Relaxed surfaces of CoNdSi (P4/nmm)

Miller indices refer to the conventional cell with roughly a = 4.0 Å, c = 6.9 Å. A slab's termination, or an adsorbate's site, needn't be the most stable one. Unless it was free, the lattice is the bulk crystal's, which may come from another functional.

A (001) slab (8 Co, 8 Nd and 8 Si atoms), relaxed in r2SCAN+rVV10:
24
Lattice="5.6395 0 0 0 5.7418 0 0 0 26.8122" pbc="T T F"
Nd 1.41 0 7.746
Nd 4.23 2.871 7.746
Si 4.23 0 8.745
Si 1.41 2.871 8.745
Co 0 1.435 9.903
Co 2.82 1.435 9.903
Co 0 4.306 9.903
Co 2.82 4.306 9.903
Si 1.41 0 11.088
Si 4.23 2.871 11.088
Nd 4.23 0 12.09
Nd 1.41 2.871 12.09
Nd 1.41 0 14.723
Nd 4.23 2.871 14.723
Si 4.23 0 15.724
Si 1.41 2.871 15.724
Co 0 1.435 16.909
Co 2.82 1.435 16.909
Co 0 4.306 16.909
Co 2.82 4.306 16.909
Si 1.41 0 18.067
Si 4.23 2.871 18.067
Nd 4.23 0 19.066
Nd 1.41 2.871 19.066

A (100) slab (12 Co, 12 Nd and 12 Si atoms), relaxed in r2SCAN+rVV10:
36
Lattice="6.9458 0 0 0 8.0482 0 0 0 25.5786" pbc="T T F"
Nd 5.078 3.084 7.594
Nd 5.078 7.108 7.594
Si 1.09 3.063 7.718
Si 1.09 7.087 7.718
Co 0.07 1.047 7.984
Co 0.07 5.071 7.984
Nd 2.208 1.074 9.706
Nd 2.208 5.098 9.706
Si 5.708 1.067 9.807
Co 6.888 3.066 9.806
Si 5.708 5.092 9.807
Co 6.888 7.09 9.806
Co 6.927 1.091 11.784
Si 1.158 3.108 11.759
Nd 4.726 3.112 11.817
Co 6.927 5.115 11.784
Si 1.158 7.132 11.759
Nd 4.726 7.136 11.817
Nd 2.22 1.129 13.761
Si 5.788 1.133 13.82
Co 0.019 3.15 13.795
Nd 2.22 5.153 13.761
Si 5.788 5.157 13.82
Co 0.019 7.174 13.795
Co 0.058 1.175 15.773
Si 1.238 3.174 15.772
Co 0.058 5.199 15.773
Si 1.238 7.198 15.772
Nd 4.737 3.167 15.873
Nd 4.737 7.191 15.873
Co 6.876 3.194 17.594
Co 6.876 7.218 17.594
Si 5.856 1.178 17.861
Si 5.856 5.203 17.861
Nd 1.868 1.157 17.985
Nd 1.868 5.181 17.985

A (103) slab (24 Co, 24 Nd and 24 Si atoms), relaxed in r2SCAN+rVV10:
72
Lattice="8.0482 0 0 -3.8071 13.9261 0 0 0 28.5961" pbc="T T F"
Si 2.915 0.133 7.854
Si 6.939 0.133 7.854
Nd -2.918 11.856 7.964
Nd 1.107 11.856 7.964
Co 0.905 0.444 8.859
Co 4.929 0.444 8.859
Si -0.92 10.639 9.879
Si 3.105 10.639 9.879
Co -0.885 12.924 9.935
Co 3.139 12.924 9.935
Nd 1.057 8.411 9.98
Nd 5.081 8.411 9.98
Nd 2.929 1.897 10.161
Nd 6.953 1.897 10.161
Co -2.923 11.224 10.893
Co 1.101 11.224 10.893
Si -2.906 13.562 10.941
Si 1.118 13.562 10.941
Nd 0.984 4.986 11.875
Nd 5.008 4.986 11.875
Si -0.994 7.229 11.877
Si 3.03 7.229 11.877
Co -0.945 9.51 11.895
Co 3.079 9.51 11.895
Nd -0.923 12.321 12.772
Nd 3.101 12.321 12.772
Co 1.017 7.769 12.872
Co 5.041 7.769 12.872
Si 1.063 10.077 12.917
Si 5.087 10.077 12.917
Nd 0.92 1.521 13.743
Nd 4.944 1.521 13.743
Si 2.966 3.761 13.736
Si 6.99 3.761 13.736
Co -1.028 6.052 13.841
Co 2.996 6.052 13.841
Co 0.956 4.318 14.755
Co 4.98 4.318 14.755
Si 0.985 6.609 14.86
Si 5.009 6.609 14.86
Nd -0.993 8.849 14.853
Nd 3.032 8.849 14.853
Si 2.889 0.293 15.679
Si 6.913 0.293 15.679
Co 2.935 2.601 15.724
Co 6.959 2.601 15.724
Nd -2.957 11.975 15.824
Nd 1.067 11.975 15.824
Co 0.873 0.86 16.701
Co 4.897 0.86 16.701
Si 0.922 3.141 16.719
Si 4.946 3.141 16.719
Nd -1.056 5.384 16.721
Nd 2.968 5.384 16.721
Si -0.974 10.735 17.655
Si 3.05 10.735 17.655
Co -0.957 13.072 17.703
Co 3.067 13.072 17.703
Nd 1.023 8.474 18.435
Nd 5.047 8.474 18.435
Nd 2.895 1.959 18.616
Nd 6.919 1.959 18.616
Co -2.994 11.372 18.662
Co 1.03 11.372 18.662
Si -2.96 13.657 18.717
Si 1.064 13.657 18.717
Co -0.977 9.926 19.737
Co 3.047 9.926 19.737
Nd -0.962 12.44 20.632
Nd 3.062 12.44 20.632
Si 1.037 10.237 20.742
Si 5.061 10.237 20.742

A (101) slab (16 Co, 16 Nd and 16 Si atoms), relaxed in r2SCAN+rVV10:
48
Lattice="8.0482 0 0 -3.9517 8.027 0 0 0 28.8845" pbc="T T F"
Si -1.115 3.764 7.882
Si 2.909 3.764 7.882
Co 0.9 4.437 8.649
Co 4.925 4.437 8.649
Nd 0.885 1.8 8.96
Nd 4.909 1.8 8.96
Nd -1.102 6.36 9.195
Nd 2.922 6.36 9.195
Co -1.104 3.631 10.251
Co 2.92 3.631 10.251
Si 0.899 4.66 10.863
Si 4.923 4.66 10.863
Si 2.887 1.573 11.247
Si 6.911 1.573 11.247
Co 0.885 2.57 11.885
Co 4.909 2.57 11.885
Nd -3.11 7.662 12.38
Nd 0.914 7.662 12.38
Nd -1.139 4.416 13.049
Nd 2.885 4.416 13.049
Co 2.864 1.498 13.575
Co 6.888 1.498 13.575
Si 0.848 2.474 14.207
Si 4.872 2.474 14.207
Si -1.138 7.49 14.678
Si 2.886 7.49 14.678
Co 0.799 0.439 15.31
Co 4.823 0.439 15.31
Nd 0.85 5.548 15.835
Nd 4.874 5.548 15.835
Nd 2.821 2.303 16.504
Nd 6.845 2.303 16.504
Co -1.174 7.394 16.999
Co 2.85 7.394 16.999
Si 0.775 0.364 17.638
Si 4.799 0.364 17.638
Si -1.189 5.304 18.021
Si 2.835 5.304 18.021
Co 0.815 6.333 18.633
Co 4.839 6.333 18.633
Nd 0.812 3.605 19.69
Nd 4.837 3.605 19.69
Nd 2.778 0.138 19.924
Nd 6.802 0.138 19.924
Co -1.19 5.527 20.235
Co 2.834 5.527 20.235
Si 0.826 6.2 21.003
Si 4.85 6.2 21.003

A (102) slab (20 Co, 20 Nd and 20 Si atoms), relaxed in r2SCAN+rVV10:
60
Lattice="8.0482 0 0 0.1447 10.63 0 0 0 29.1313" pbc="T T F"
Si 2.921 1.449 7.882
Si 6.945 1.449 7.882
Nd 1.038 9.929 8.38
Nd 5.062 9.929 8.38
Co 0.913 1.946 8.814
Co 4.937 1.946 8.814
Nd 2.924 3.613 9.821
Nd 6.948 3.613 9.821
Co 2.928 0.73 10.131
Co 6.952 0.73 10.131
Si 3.031 9.122 10.51
Si 7.055 9.122 10.51
Si 0.904 1.533 11.01
Si 4.928 1.533 11.01
Nd 0.983 6.935 10.979
Nd 5.007 6.935 10.979
Co 1.024 9.856 11.394
Co 5.049 9.856 11.394
Co 3.002 8.337 12.685
Co 7.026 8.337 12.685
Nd 2.886 0.638 13.039
Nd 6.91 0.638 13.039
Si 2.961 6.071 13.04
Si 6.985 6.071 13.04
Nd 0.916 3.871 13.426
Nd 4.94 3.871 13.426
Si 0.989 9.076 13.59
Si 5.013 9.076 13.59
Co 0.949 6.793 13.939
Co 4.973 6.793 13.939
Co 2.93 5.269 15.192
Co 6.955 5.269 15.192
Si 2.89 2.986 15.541
Si 6.914 2.986 15.541
Nd 2.963 8.192 15.705
Nd 6.987 8.192 15.705
Nd 0.849 0.795 16.092
Nd 4.873 0.795 16.092
Si 0.918 5.991 16.092
Si 4.942 5.991 16.092
Co 0.877 3.725 16.447
Co 4.901 3.725 16.447
Co 2.855 2.206 17.737
Co 6.879 2.206 17.737
Si 2.975 10.53 18.122
Si 7 10.53 18.122
Nd 2.896 5.127 18.152
Nd 6.921 5.127 18.152
Si 0.849 2.941 18.621
Si 4.873 2.941 18.621
Co 0.807 0.702 19
Co 4.831 0.702 19
Nd 0.956 8.45 19.31
Nd 4.98 8.45 19.31
Co 2.967 10.117 20.317
Co 6.991 10.117 20.317
Nd 2.841 2.134 20.751
Nd 6.866 2.134 20.751
Si 0.958 10.613 21.249
Si 4.982 10.613 21.249

A (112) slab (12 Co, 12 Nd and 12 Si atoms), relaxed in r2SCAN+rVV10:
36
Lattice="5.6395 0 0 0 9.0118 0 0 0 27.2975" pbc="T T F"
Nd 4.23 5.901 7.842
Si 1.41 1.037 7.975
Nd 4.23 1.695 8.338
Co 0.11 8.234 8.355
Co 2.71 8.234 8.355
Si 1.41 6.388 8.585
Nd 1.41 3.702 9.941
Si 4.23 8.155 10.055
Co 2.833 6.307 10.382
Co 5.626 6.307 10.382
Si 4.23 4.464 10.625
Nd 1.41 8.913 10.8
Si 1.41 6.255 12.213
Nd 4.23 1.884 12.25
Co 2.826 4.443 12.515
Co 5.633 4.443 12.515
Si 1.41 2.645 12.898
Nd 4.23 7.021 12.862
Nd 1.41 0.028 14.435
Si 4.23 4.404 14.399
Co 0.006 2.606 14.783
Co 2.813 2.606 14.783
Nd 1.41 5.164 15.048
Si 4.23 0.794 15.085
Nd 4.23 7.148 16.498
Si 1.41 2.585 16.672
Co 0.014 0.741 16.915
Co 2.806 0.741 16.915
Si 1.41 7.905 17.242
Nd 4.23 3.346 17.356
Si 4.23 0.66 18.712
Co 2.93 7.826 18.943
Co 5.53 7.826 18.943
Nd 1.41 5.354 18.96
Si 4.23 6.012 19.323
Nd 1.41 1.147 19.456

A (201) slab (24 Co, 24 Nd and 24 Si atoms), relaxed in r2SCAN+rVV10:
72
Lattice="8.0482 0 0 -3.9517 14.4626 0 0 0 26.3906" pbc="T T F"
Nd -0.857 9.441 7.69
Nd 3.167 9.441 7.69
Si 1.104 1.569 8.083
Si 5.128 1.569 8.083
Co 3.112 0.732 8.649
Co 7.137 0.732 8.649
Co 1.121 7.802 8.703
Co 5.145 7.802 8.703
Si -0.887 6.74 8.788
Si 3.137 6.74 8.788
Nd -2.843 13.197 8.762
Nd 1.181 13.197 8.762
Nd -0.888 3.368 9.47
Nd 3.136 3.368 9.47
Si 1.144 9.656 9.996
Si 5.168 9.656 9.996
Co 1.099 1.214 10.398
Co 5.123 1.214 10.398
Co -0.883 8.537 10.369
Co 3.141 8.537 10.369
Si 3.123 0.092 10.77
Si 7.147 0.092 10.77
Nd 1.149 6.428 11.021
Nd 5.173 6.428 11.021
Nd -0.841 11.294 11.527
Nd 3.183 11.294 11.527
Si 1.139 3.004 11.826
Si 5.163 3.004 11.826
Co 3.147 1.898 12.25
Co 7.171 1.898 12.25
Co 1.165 9.163 12.254
Co 5.189 9.163 12.254
Si -0.842 8.046 12.618
Si 3.182 8.046 12.618
Nd -2.815 14.301 12.975
Nd 1.209 14.301 12.975
Nd -0.848 4.639 13.415
Nd 3.176 4.639 13.415
Si -2.82 10.894 13.772
Si 1.204 10.894 13.772
Co 1.167 2.579 14.141
Co 5.191 2.579 14.141
Co -0.803 9.777 14.137
Co 3.221 9.777 14.137
Si 3.175 1.474 14.565
Si 7.199 1.474 14.565
Nd 1.202 7.646 14.864
Nd 5.226 7.646 14.864
Nd -0.787 12.511 15.37
Nd 3.237 12.511 15.37
Si 1.191 4.385 15.62
Si 5.215 4.385 15.62
Co -0.809 3.263 15.992
Co 3.215 3.263 15.992
Co -2.779 10.403 16.022
Co 1.245 10.403 16.022
Si -0.783 9.284 16.395
Si 3.241 9.284 16.395
Nd 1.177 1.109 16.92
Nd 5.201 1.109 16.92
Nd -0.82 5.743 17.629
Nd 3.204 5.743 17.629
Si -2.776 12.2 17.603
Si 1.248 12.2 17.603
Co 1.201 3.745 17.741
Co 5.225 3.745 17.741
Co -0.759 11.137 17.688
Co 3.265 11.137 17.688
Si 3.209 2.908 18.308
Si 7.234 2.908 18.308
Nd 1.219 9.499 18.701
Nd 5.243 9.499 18.701

A (113) slab (24 Co, 24 Nd and 24 Si atoms), relaxed in r2SCAN+rVV10:
72
Lattice="5.6395 0 0 0 22.129 0 0 0 26.1122" pbc="T T F"
Nd 4.23 0.977 7.912
Nd 1.41 12.042 7.912
Si 1.41 1.395 8.661
Si 1.41 5.099 8.73
Si 4.23 12.46 8.661
Si 4.23 16.164 8.73
Co 0.105 3.251 8.796
Co 2.715 3.251 8.796
Co 2.924 14.316 8.796
Co 5.535 14.316 8.796
Nd 4.23 5.651 9.166
Nd 1.41 16.716 9.166
Nd 4.23 9.663 9.586
Nd 1.41 20.727 9.586
Si 1.41 10.281 10.412
Si 4.23 21.345 10.412
Co 0.004 1.028 10.464
Co 2.815 1.028 10.464
Si 4.23 2.886 10.47
Co 2.824 12.093 10.464
Co 5.635 12.093 10.464
Si 1.41 13.951 10.47
Nd 1.41 7.374 11.217
Nd 4.23 18.439 11.217
Nd 1.41 3.496 11.311
Nd 4.23 14.56 11.311
Si 4.23 8.001 12.111
Si 1.41 19.065 12.111
Co 2.822 9.835 12.196
Co 5.638 9.835 12.196
Co 0.002 20.9 12.196
Co 2.818 20.9 12.196
Si 1.41 0.606 12.276
Si 4.23 11.671 12.276
Nd 4.23 1.225 13.055
Nd 4.23 5.152 13.057
Nd 1.41 12.289 13.055
Nd 1.41 16.216 13.057
Si 1.41 5.77 13.836
Si 4.23 16.835 13.836
Co 0.002 7.606 13.917
Co 2.818 7.606 13.917
Co 2.822 18.671 13.917
Co 5.638 18.671 13.917
Si 1.41 9.441 14.001
Si 4.23 20.505 14.001
Nd 1.41 2.881 14.801
Nd 4.23 13.946 14.801
Nd 4.23 10.067 14.895
Nd 1.41 21.131 14.895
Si 4.23 3.49 15.643
Co 0.004 5.348 15.648
Co 2.815 5.348 15.648
Si 1.41 14.555 15.643
Co 2.824 16.413 15.648
Co 5.635 16.413 15.648
Si 4.23 7.161 15.7
Si 1.41 18.225 15.7
Nd 1.41 7.778 16.526
Nd 4.23 18.843 16.526
Nd 4.23 0.725 16.946
Nd 1.41 11.79 16.946
Co 0.105 3.125 17.316
Co 2.715 3.125 17.316
Co 2.924 14.19 17.316
Co 5.535 14.19 17.316
Si 1.41 1.277 17.382
Si 4.23 12.342 17.382
Si 1.41 4.982 17.451
Si 4.23 16.046 17.451
Nd 4.23 5.4 18.2
Nd 1.41 16.464 18.2

A (111) slab (20 Co, 20 Nd and 20 Si atoms), relaxed in r2SCAN+rVV10:
60
Lattice="5.6395 0 0 0 15.0315 0 0 0 27.8874" pbc="T T F"
Si 4.23 0.133 7.909
Si 1.41 7.648 7.909
Nd 1.41 0.903 8.115
Nd 4.23 8.419 8.115
Co 0.117 6.002 8.793
Co 2.703 6.002 8.793
Co 2.936 13.518 8.793
Co 5.523 13.518 8.793
Nd 4.23 3.498 9.029
Nd 1.41 11.014 9.029
Si 1.41 4.247 9.537
Si 4.23 11.763 9.537
Si 4.23 6.441 10.427
Si 1.41 13.957 10.427
Nd 1.41 7.417 10.909
Nd 4.23 14.933 10.909
Co 0.002 4.805 11.309
Co 2.818 4.805 11.309
Co 2.821 12.321 11.309
Co 5.638 12.321 11.309
Nd 1.41 2.231 11.751
Nd 4.23 9.747 11.751
Si 4.23 3.158 12.137
Si 1.41 10.674 12.137
Si 1.41 5.311 13.085
Si 4.23 12.827 13.085
Nd 4.23 6.227 13.47
Nd 1.41 13.742 13.47
Co 2.823 3.677 13.944
Co 5.637 3.677 13.944
Co 0.003 11.193 13.944
Co 2.817 11.193 13.944
Nd 4.23 1.128 14.417
Nd 1.41 8.644 14.417
Si 1.41 2.044 14.803
Si 4.23 9.56 14.803
Si 4.23 4.197 15.75
Si 1.41 11.713 15.75
Nd 1.41 5.124 16.136
Nd 4.23 12.639 16.136
Co 0.002 2.55 16.579
Co 2.818 2.55 16.579
Co 2.821 10.066 16.579
Co 5.638 10.066 16.579
Nd 4.23 7.454 16.978
Nd 1.41 14.97 16.978
Si 4.23 0.914 17.46
Si 1.41 8.429 17.46
Si 1.41 3.108 18.35
Si 4.23 10.624 18.35
Nd 4.23 3.857 18.859
Nd 1.41 11.372 18.859
Co 0.117 1.353 19.094
Co 2.703 1.353 19.094
Co 2.936 8.869 19.094
Co 5.523 8.869 19.094
Nd 1.41 6.452 19.772
Nd 4.23 13.968 19.772
Si 4.23 7.222 19.978
Si 1.41 14.738 19.978

A (110) slab (16 Co, 16 Nd and 16 Si atoms), relaxed in r2SCAN+rVV10:
48
Lattice="5.6395 0 0 0 13.8916 0 0 0 27.0036" pbc="T T F"
Co 0 0 7.906
Co 2.82 0 7.906
Nd 1.41 5.044 8.986
Nd 4.23 8.847 8.986
Nd 4.23 2.14 9.096
Nd 1.41 11.752 9.096
Si 1.41 1.161 9.237
Si 4.23 12.731 9.237
Si 4.23 5.626 9.303
Si 1.41 8.266 9.303
Co 0 6.946 10.616
Co 2.82 6.946 10.616
Co 0 0 10.688
Co 2.82 0 10.688
Nd 1.41 2.213 12.031
Nd 4.23 11.679 12.031
Si 4.23 1.193 12.06
Nd 4.23 4.722 12.105
Si 1.41 5.75 12.081
Si 4.23 8.142 12.081
Nd 1.41 9.17 12.105
Si 1.41 12.698 12.06
Co 0 0 13.508
Co 2.82 0 13.508
Co 0 6.946 13.495
Co 2.82 6.946 13.495
Si 1.41 1.196 14.922
Nd 4.23 2.224 14.899
Si 4.23 5.753 14.943
Si 1.41 8.139 14.943
Nd 1.41 11.667 14.899
Si 4.23 12.696 14.922
Nd 1.41 4.733 14.972
Nd 4.23 9.158 14.972
Co 0 6.946 16.315
Co 2.82 6.946 16.315
Co 0 0 16.388
Co 2.82 0 16.388
Si 4.23 1.32 17.701
Si 1.41 12.572 17.701
Si 1.41 5.785 17.767
Si 4.23 8.107 17.767
Nd 4.23 4.806 17.908
Nd 1.41 9.086 17.908
Nd 1.41 1.901 18.018
Nd 4.23 11.99 18.018
Co 0 6.946 19.098
Co 2.82 6.946 19.098
